Relaxed surfaces of NHfTa (P3m1)

Miller indices refer to the conventional cell with roughly a = 3.1 Å, c = 5.1 Å. A slab's termination, or an adsorbate's site, needn't be the most stable one. Unless it was free, the lattice is the bulk crystal's, which may come from another functional.

A (01-11) slab (4 Hf, 4 N and 4 Ta atoms), relaxed in r2SCAN with the first 6 atoms held:
12
Lattice="3.1387 0 0 -1.5694 5.7036 0 0 0 22.5436" pbc="T T F"
N 1.569 5.665 6.327
Ta 0 4.243 6.418
Hf 1.569 1.517 6.616
Ta 1.569 5.482 8.64
N 1.569 1.31 8.84
Hf 0 2.89 9.014
Ta 1.569 1.037 11.003
N 0 2.59 11.215
Hf 1.57 4.191 11.393
Ta 0 2.451 13.315
N 1.57 3.898 13.719
Hf 0.001 5.464 13.756

A (01-11) slab with O added as an adsorbate (8 Hf, 8 N, 1 O and 8 Ta atoms), relaxed in r2SCAN with the first 12 atoms held:
25
Lattice="1.5694 5.7036 0 -6.2774 0 0 0 0 22.5436" pbc="T T F"
N -4.708 5.665 6.327
N -1.569 5.665 6.327
Ta -3.139 4.243 6.418
Ta 0 4.243 6.418
Hf -4.708 1.517 6.616
Hf -1.569 1.517 6.616
Ta -4.708 5.482 8.64
Ta -1.569 5.482 8.64
N -4.708 1.31 8.84
N -1.569 1.31 8.84
Hf -3.139 2.89 9.014
Hf 0 2.89 9.014
Ta -4.717 1.037 11.013
Ta -1.556 1.039 11.008
N -3.141 2.586 11.189
N -0.004 2.621 11.229
Hf -4.712 4.202 11.393
Hf -1.578 4.196 11.39
Ta -0.009 2.348 13.343
Ta -3.144 2.409 13.25
N -4.726 3.824 13.646
N -1.562 3.836 13.703
Hf -3.133 5.437 13.803
Hf 0.002 5.409 13.812
O -0.011 0.853 14.672

A (01-11) slab with O added as an adsorbate (8 Hf, 8 N, 1 O and 8 Ta atoms), relaxed in r2SCAN with the first 12 atoms held:
25
Lattice="1.5694 5.7036 0 -6.2774 0 0 0 0 22.5436" pbc="T T F"
N -4.708 3.919 6.307
N -1.569 3.919 6.307
Hf -3.139 5.482 6.279
Hf 0 5.482 6.279
Ta -3.139 2.471 6.706
Ta 0 2.471 6.706
Hf -4.708 4.185 8.64
Hf -1.569 4.185 8.64
N -3.139 2.606 8.814
N 0 2.606 8.814
Ta -4.708 1.074 9.014
Ta -1.569 1.074 9.014
Hf -3.134 2.906 11.018
Hf -0.011 2.898 11.016
N -4.701 1.328 11.196
N -1.575 1.314 11.219
Ta -4.704 5.503 11.359
Ta -1.562 5.491 11.369
Hf -4.718 1.532 13.348
Hf -1.563 1.597 13.444
N -3.121 0.075 13.601
Ta -3.139 4.257 13.643
Ta 0.003 4.269 13.645
N -0.017 0.007 13.69
O -1.563 3.282 14.619
